Relaxed surfaces of Ag3Zn2Hg2 (I4/mmm)

Miller indices refer to the conventional cell with roughly a = 3.1 Å, c = 24.9 Å. A slab's termination, or an adsorbate's site, needn't be the most stable one. Unless it was free, the lattice is the bulk crystal's, which may come from another functional.

A (001) slab with OH added as an adsorbate (12 Ag, 1 H, 8 Hg, 1 O and 8 Zn atoms), relaxed in r2SCAN with the first 16 atoms held:
30
Lattice="6.2239 0 0 0 6.2239 0 0 0 24.9546" pbc="T T F"
Hg 0 0 5.849
Hg 3.112 0 5.849
Hg 0 3.112 5.849
Hg 3.112 3.112 5.849
Ag 1.556 1.556 8.05
Ag 4.668 1.556 8.05
Ag 1.556 4.668 8.05
Ag 4.668 4.668 8.05
Zn 0 0 9.624
Zn 3.112 0 9.624
Zn 0 3.112 9.624
Zn 3.112 3.112 9.624
Ag 1.556 1.556 11.227
Ag 4.668 1.556 11.227
Ag 1.556 4.668 11.227
Ag 4.668 4.668 11.227
Zn 3.143 0.032 12.85
Zn 6.198 0.029 12.839
Zn 3.121 3.085 12.816
Zn 6.216 3.079 12.828
Ag 1.532 4.707 14.311
Ag 1.532 1.507 14.417
Ag 4.709 4.654 14.372
Ag 4.7 1.533 14.478
Hg 3.043 3.119 16.224
Hg 0.285 2.265 16.88
Hg 4.538 6.037 16.978
Hg 1.42 5.638 17.071
O 4.644 3.307 17.87
H 4.383 2.899 18.706

A (001) slab with OH added as an adsorbate (12 Ag, 1 H, 8 Hg, 1 O and 8 Zn atoms), relaxed in r2SCAN with the first 16 atoms held:
30
Lattice="6.2239 0 0 0 6.2239 0 0 0 24.9546" pbc="T T F"
Hg 0 0 5.849
Hg 3.112 0 5.849
Hg 0 3.112 5.849
Hg 3.112 3.112 5.849
Ag 1.556 1.556 8.05
Ag 4.668 1.556 8.05
Ag 1.556 4.668 8.05
Ag 4.668 4.668 8.05
Zn 0 0 9.624
Zn 3.112 0 9.624
Zn 0 3.112 9.624
Zn 3.112 3.112 9.624
Ag 1.556 1.556 11.227
Ag 4.668 1.556 11.227
Ag 1.556 4.668 11.227
Ag 4.668 4.668 11.227
Zn 6.214 0.017 12.782
Zn 3.12 3.131 12.844
Zn 6.217 3.098 12.788
Zn 3.12 6.205 12.84
Ag 1.574 1.549 14.401
Ag 4.646 1.552 14.431
Ag 1.505 4.682 14.382
Ag 4.727 4.679 14.408
Hg 0.058 3.033 16.402
Hg 0.002 0.134 16.465
Hg 3.105 0.025 16.594
Hg 3.152 3.213 16.561
O 6.034 4.664 18.007
H 0.567 4.665 18.608

A (001) slab with O2H added as an adsorbate (12 Ag, 1 H, 8 Hg, 2 O and 8 Zn atoms), relaxed in r2SCAN with the first 16 atoms held:
31
Lattice="6.2239 0 0 0 6.2239 0 0 0 24.9546" pbc="T T F"
Hg 0 0 5.849
Hg 3.112 0 5.849
Hg 0 3.112 5.849
Hg 3.112 3.112 5.849
Ag 1.556 1.556 8.05
Ag 4.668 1.556 8.05
Ag 1.556 4.668 8.05
Ag 4.668 4.668 8.05
Zn 0 0 9.624
Zn 3.112 0 9.624
Zn 0 3.112 9.624
Zn 3.112 3.112 9.624
Ag 1.556 1.556 11.227
Ag 4.668 1.556 11.227
Ag 1.556 4.668 11.227
Ag 4.668 4.668 11.227
Zn 6.188 0.039 12.848
Zn 3.12 3.088 12.812
Zn 6.219 3.066 12.83
Zn 3.155 0.026 12.854
Ag 1.529 4.705 14.297
Ag 1.553 1.491 14.423
Ag 4.722 4.642 14.384
Ag 4.681 1.546 14.492
Hg 3.025 3.151 16.245
Hg 0.243 2.268 16.841
Hg 4.567 5.987 16.993
Hg 1.434 5.667 17.057
O 4.566 3.137 17.991
O 4.155 2.27 19.086
H 4.252 2.876 19.831

A (001) slab (12 Ag, 8 Hg and 8 Zn atoms), relaxed in r2SCAN with the first 16 atoms held:
28
Lattice="6.2239 0 0 0 6.2239 0 0 0 24.9546" pbc="T T F"
Hg 0 0 5.849
Hg 3.112 0 5.849
Hg 0 3.112 5.849
Hg 3.112 3.112 5.849
Ag 1.556 1.556 8.05
Ag 4.668 1.556 8.05
Ag 1.556 4.668 8.05
Ag 4.668 4.668 8.05
Zn 0 0 9.624
Zn 3.112 0 9.624
Zn 0 3.112 9.624
Zn 3.112 3.112 9.624
Ag 1.556 1.556 11.227
Ag 4.668 1.556 11.227
Ag 1.556 4.668 11.227
Ag 4.668 4.668 11.227
Zn 6.201 0.029 12.838
Zn 3.12 3.099 12.831
Zn 3.135 0.015 12.857
Zn 6.214 3.081 12.859
Ag 1.526 4.695 14.332
Ag 1.561 1.521 14.409
Ag 4.7 4.665 14.387
Ag 4.687 1.53 14.483
Hg 3.206 3.008 16.493
Hg 0.22 2.041 16.961
Hg 4.247 5.959 16.971
Hg 1.06 5.253 17.143
